Relaxed crystal structures

Bi2TeSe (R-3m), relaxed in r2SCAN+rVV10:
{"group": "R-3m", "cell": {"a": 4.696, "c": 18.793}, "sites": [["Bi", "6c", 0, 0, 0.2589], ["Se", "3a", 0, 0, 0], ["Te", "3b", 0, 0, 0.5]]}

Sn2SbSe (R-3m), relaxed in r2SCAN+rVV10:
{"group": "R-3m", "cell": {"a": 4.271, "c": 20.768}, "sites": [["Sn", "6c", 0, 0, 0.2507], ["Se", "3a", 0, 0, 0], ["Sb", "3b", 0, 0, 0.5]]}

Lu2PSe (P4/mmm), relaxed in r2SCAN+rVV10:
{"group": "P4/mmm", "cell": {"a": 3.915, "c": 5.529}, "sites": [["Lu", "1a", 0, 0, 0], ["Lu", "1d", 0.5, 0.5, 0.5], ["P", "1c", 0.5, 0.5, 0], ["Se", "1b", 0, 0, 0.5]]}

Y2PSe (P4/mmm), relaxed in r2SCAN+rVV10:
{"group": "P4/mmm", "cell": {"a": 4.028, "c": 5.687}, "sites": [["Y", "1a", 0, 0, 0], ["Y", "1d", 0.5, 0.5, 0.5], ["P", "1c", 0.5, 0.5, 0], ["Se", "1b", 0, 0, 0.5]]}

Lu2PSe (I41/amd), relaxed in r2SCAN+rVV10:
{"group": "I4_1/amd", "origin": 2, "cell": {"a": 5.531, "c": 11.131}, "sites": [["Lu", "8e", 0, 0.25, 0.1144], ["P", "4a", 0, 0.75, 0.125], ["Se", "4b", 0, 0.25, 0.375]]}

Lu2SbSe (R-3m), relaxed in r2SCAN+rVV10:
{"group": "R-3m", "cell": {"a": 4.124, "c": 20.081}, "sites": [["Lu", "6c", 0, 0, 0.254], ["Se", "3a", 0, 0, 0], ["Sb", "3b", 0, 0, 0.5]]}

Y2AsSe (P4/mmm), relaxed in r2SCAN+rVV10:
{"group": "P4/mmm", "cell": {"a": 4.079, "c": 5.761}, "sites": [["Y", "1a", 0, 0, 0], ["Y", "1d", 0.5, 0.5, 0.5], ["As", "1c", 0.5, 0.5, 0], ["Se", "1b", 0, 0, 0.5]]}

Lu2PSe (R-3m), relaxed in r2SCAN+rVV10:
{"group": "R-3m", "cell": {"a": 3.9, "c": 19.443}, "sites": [["Lu", "6c", 0, 0, 0.2576], ["P", "3a", 0, 0, 0], ["Se", "3b", 0, 0, 0.5]]}

Lu2PSe (P63/mmc), relaxed in r2SCAN+rVV10:
{"group": "P6_3/mmc", "cell": {"a": 3.878, "c": 13.201}, "sites": [["Lu", "4f", "1/3", "2/3", 0.6112], ["Se", "2c", "1/3", "2/3", 0.25], ["P", "2a", 0, 0, 0]]}
